Relaxed structures: Pm-3n Nb3Sn(111) on Fm-3m HfO2(111)

1 cell of Nb3Sn(111) on 4 of HfO2(111), with [01-1] along [10-1]; the film is strained by −4.8% and −4.8% in the plane and +5.0% along its normal. The learned potential PET-MAD placed the film on the substrate, for up to three pairs of terminations. DFT then relaxed up to 6 Å on each side of the interface, with the rest of the substrate held and the rest of the film rigid, and the same atoms of each slab alone.

The interface (28 Hf, 24 Nb, 56 O and 8 Sn atoms), relaxed in r2SCAN+rVV10:
116
Lattice="7.1247 0 0 -3.5624 6.1702 0 0 0 48" pbc="T T F"
O 0.002 2.056 7.439
O 3.564 2.056 7.439
O -1.779 5.141 7.439
O 1.783 5.141 7.439
Hf 1.778 3.079 8.238
Hf 5.341 3.079 8.238
Hf -0.003 6.164 8.238
Hf 3.559 6.164 8.238
O 1.782 1.027 8.97
O 5.344 1.027 8.97
O 0.001 4.112 8.97
O 3.563 4.112 8.97
O 1.781 3.083 10.372
O 5.344 3.083 10.372
O 0 6.168 10.372
O 3.562 6.168 10.372
Hf 1.775 1.026 11.114
Hf 5.337 1.026 11.114
Hf -0.006 4.111 11.114
Hf 3.556 4.111 11.114
O 0 2.055 11.842
O 3.562 2.055 11.842
O -1.782 5.14 11.842
O 1.781 5.14 11.842
O 1.781 1.028 13.309
O 5.343 1.028 13.309
O 0 4.114 13.309
O 3.562 4.114 13.309
Hf 0 2.057 14.036
Hf 3.562 2.057 14.036
Hf -1.781 5.142 14.036
Hf 1.781 5.142 14.036
O 0 0 14.763
O 3.562 0 14.763
O -1.781 3.085 14.763
O 1.781 3.085 14.763
O 0 2.057 16.218
O 3.562 2.057 16.218
O -1.781 5.142 16.218
O 1.781 5.142 16.218
Hf 0 0 16.945
Hf 3.562 0 16.945
Hf -1.781 3.085 16.945
Hf 1.781 3.085 16.945
O 1.781 1.028 17.672
O 5.343 1.028 17.672
O 0 4.114 17.672
O 3.562 4.114 17.672
O 0 0 19.126
O 3.562 0 19.126
O -1.781 3.085 19.126
O 1.781 3.085 19.126
Hf 1.781 1.028 19.854
Hf 5.343 1.028 19.854
Hf 0 4.114 19.854
Hf 3.562 4.114 19.854
O 0 2.057 20.581
O 3.562 2.057 20.581
O -1.781 5.142 20.581
O 1.781 5.142 20.581
O 3.564 4.114 21.97
O 1.688 1.079 22.082
O 5.435 1.083 22.079
O -0.001 4.007 22.082
Hf 3.566 2.048 22.78
Hf -0.001 2.056 22.762
Hf -1.777 5.149 22.781
Hf 1.772 5.142 22.78
O 3.564 0 23.203
O 1.91 3.149 23.599
O 5.223 3.163 23.603
O 3.55 6.027 23.602
O 0.002 2.057 24.842
O 3.586 1.86 25.011
O 1.594 5.212 25.011
O -1.626 5.268 25.007
Hf 5.307 3.04 25.679
Hf 1.764 3.135 25.676
Hf -3.507 6.16 25.678
Hf -0.001 6.169 25.874
O 3.564 4.114 26.187
O 5.573 1.046 26.593
O 1.648 1.218 26.597
O -0.105 3.905 26.596
Nb 5.08 0.427 28.56
Nb 2.431 1.095 28.559
Nb -0.393 4.642 28.558
Sn -0.001 2.056 29.559
Nb 4.4 2.65 30.186
Nb 1.872 4.12 30.187
Nb -2.716 5.568 30.187
Sn 3.559 0.001 31.056
Nb 6.254 0.558 31.863
Nb 1.726 2.053 31.862
Nb -0.864 3.556 31.863
Sn 3.56 4.111 32.621
Nb 4.426 1.508 33.443
Nb 0.872 4.664 33.439
Nb -1.739 6.162 33.449
Sn -0.001 2.056 34.248
Nb -1.834 4.111 35.048
Nb 2.697 5.609 35.048
Nb 2.696 2.612 35.052
Sn -0.001 6.167 35.846
Nb 0.881 0.565 36.665
Nb 5.39 2.038 36.666
Nb 0.85 3.563 36.668
Sn 3.562 4.114 37.369
Nb 2.745 1.546 38.26
Nb -0.93 4.685 38.26
Nb 1.743 6.106 38.26
Sn 0.001 2.054 39.034
Nb 4.471 2.715 39.752
Nb 1.894 4.028 39.751
Nb -2.809 5.596 39.757
Sn 3.556 0.002 40.676

The strained slab of Pm-3n Nb3Sn(111) alone (24 Nb and 8 Sn atoms), relaxed in r2SCAN+rVV10:
32
Lattice="7.1247 0 0 -3.5624 6.1702 0 0 0 25.6" pbc="T T F"
Nb 2.646 1.317 6.844
Nb -0.687 4.706 6.842
Nb 5.168 0.12 6.85
Sn 0.001 2.049 7.386
Nb 4.389 2.565 8.28
Nb 1.811 4.159 8.288
Nb -2.641 5.594 8.29
Sn -0.003 6.163 9.214
Nb 6.244 0.561 9.835
Nb 1.726 2.032 9.84
Nb -0.843 3.549 9.835
Sn 3.563 4.104 10.688
Nb 4.448 1.5 11.517
Nb 0.866 4.645 11.51
Nb -1.752 6.168 11.519
Sn 0.002 2.049 12.29
Nb 2.7 2.605 13.094
Nb -1.83 4.105 13.089
Nb 2.7 5.602 13.09
Sn 0.003 6.16 13.888
Nb 0.884 0.559 14.707
Nb 5.394 2.031 14.707
Nb 0.853 3.556 14.709
Sn 3.565 4.108 15.411
Nb 2.748 1.539 16.302
Nb -0.927 4.679 16.302
Nb 1.747 6.099 16.301
Sn 0.005 2.047 17.076
Nb 4.474 2.709 17.794
Nb 1.897 4.021 17.793
Nb -2.805 5.589 17.799
Sn -0.003 6.166 18.718

The interface (28 Hf, 24 Nb, 56 O and 8 Sn atoms), relaxed in r2SCAN+rVV10:
116
Lattice="7.1247 0 0 -3.5624 6.1702 0 0 0 46.08" pbc="T T F"
O 0.002 2.056 6.862
O 3.564 2.056 6.862
O -1.779 5.141 6.862
O 1.783 5.141 6.862
Hf 1.778 3.079 7.66
Hf 5.341 3.079 7.66
Hf -0.003 6.164 7.66
Hf 3.559 6.164 7.66
O 1.782 1.027 8.393
O 5.344 1.027 8.393
O 0.001 4.112 8.393
O 3.563 4.112 8.393
O 1.781 3.083 9.794
O 5.344 3.083 9.794
O 0 6.168 9.794
O 3.562 6.168 9.794
Hf 1.775 1.026 10.536
Hf 5.337 1.026 10.536
Hf -0.006 4.111 10.536
Hf 3.556 4.111 10.536
O 0 2.055 11.264
O 3.562 2.055 11.264
O -1.782 5.14 11.264
O 1.781 5.14 11.264
O 1.781 1.028 12.731
O 5.343 1.028 12.731
O 0 4.114 12.731
O 3.562 4.114 12.731
Hf 0 2.057 13.458
Hf 3.562 2.057 13.458
Hf -1.781 5.142 13.458
Hf 1.781 5.142 13.458
O 0 0 14.186
O 3.562 0 14.186
O -1.781 3.085 14.186
O 1.781 3.085 14.186
O 0 2.057 15.64
O 3.562 2.057 15.64
O -1.781 5.142 15.64
O 1.781 5.142 15.64
Hf 0 0 16.367
Hf 3.562 0 16.367
Hf -1.781 3.085 16.367
Hf 1.781 3.085 16.367
O 1.781 1.028 17.094
O 5.343 1.028 17.094
O 0 4.114 17.094
O 3.562 4.114 17.094
O 0 0 18.549
O 3.562 0 18.549
O -1.781 3.085 18.549
O 1.781 3.085 18.549
Hf 1.781 1.028 19.276
Hf 5.343 1.028 19.276
Hf 0 4.114 19.276
Hf 3.562 4.114 19.276
O 0 2.057 20.003
O 3.562 2.057 20.003
O -1.781 5.142 20.003
O 1.781 5.142 20.003
O 5.345 1.03 21.394
O 1.781 0.918 21.502
O -0.098 4.165 21.499
O 3.658 4.169 21.497
Hf 0.007 2.063 22.211
Hf 3.552 2.057 22.211
Hf -1.782 5.14 22.154
Hf 1.783 5.133 22.209
O 1.782 3.087 22.579
O 3.691 0.062 23.024
O 7.003 0.072 23.026
O 5.334 2.946 23.026
O -1.781 5.145 24.25
O 3.35 2.143 24.448
O 0.189 2.187 24.442
O 1.797 4.916 24.453
Hf 3.516 0.004 25.1
Hf -1.749 3.123 25.092
Hf 3.579 6.121 25.096
O 5.346 1.035 25.438
Hf 1.781 3.083 25.364
O 1.709 0.771 26.065
O 3.815 4.176 26.058
O -0.196 4.287 26.058
Sn 5.329 0.986 27.74
Nb 1.379 1.533 28.046
Nb 3.295 3.521 28.046
Nb 0.635 4.19 28.04
Sn -1.785 5.13 29.169
Nb 3.55 1.059 29.872
Nb -0.869 2.534 29.863
Nb 2.644 5.623 29.886
Sn 1.766 3.077 30.636
Nb 0.898 0.503 31.445
Nb 4.442 3.603 31.441
Nb -0.026 5.128 31.447
Sn 5.333 1.021 32.232
Nb 2.643 1.557 33.028
Nb 0.018 3.083 33.027
Nb 2.645 4.593 33.028
Sn -1.794 5.134 33.849
Nb -0.048 1.018 34.614
Nb 4.457 2.534 34.614
Nb 0.893 5.678 34.619
Sn 1.768 3.076 35.433
Nb 2.6 0.466 36.296
Nb -0.908 3.665 36.289
Nb 3.612 5.101 36.291
Sn 5.332 1.023 36.879
Nb 0.841 1.586 37.843
Nb 3.52 3.018 37.844
Nb 0.944 4.628 37.845
Sn -1.793 5.132 38.781
Nb 3.723 0.966 39.256
Nb -1.038 2.438 39.262
Nb 2.619 5.829 39.26

The strained slab of Pm-3n Nb3Sn(111) alone (24 Nb and 8 Sn atoms), relaxed in r2SCAN+rVV10:
32
Lattice="7.1247 0 0 -3.5624 6.1702 0 0 0 25.6" pbc="T T F"
Sn 5.338 1.014 6.924
Nb 1.046 1.587 7.775
Nb 3.425 3.187 7.777
Nb 0.855 4.438 7.766
Sn -1.786 5.128 8.491
Nb 3.576 1.086 9.291
Nb -0.848 2.499 9.298
Nb 2.586 5.63 9.294
Sn 1.771 3.073 10.178
Nb 0.909 0.466 10.863
Nb 4.456 3.623 10.865
Nb -0.049 5.127 10.868
Sn 5.335 1.016 11.7
Nb 2.631 1.555 12.511
Nb 0.019 3.09 12.51
Nb 2.663 4.582 12.513
Sn -1.789 5.134 13.307
Nb -0.042 1.018 14.072
Nb 4.463 2.534 14.072
Nb 0.899 5.677 14.077
Sn 1.773 3.075 14.891
Nb -0.902 3.664 15.747
Nb 3.617 5.1 15.748
Nb 2.606 0.466 15.754
Sn 5.338 1.023 16.337
Nb 0.847 1.586 17.301
Nb 3.526 3.018 17.302
Nb 0.949 4.628 17.303
Sn -1.788 5.131 18.239
Nb 3.729 0.966 18.714
Nb -1.032 2.438 18.72
Nb 2.625 5.829 18.718
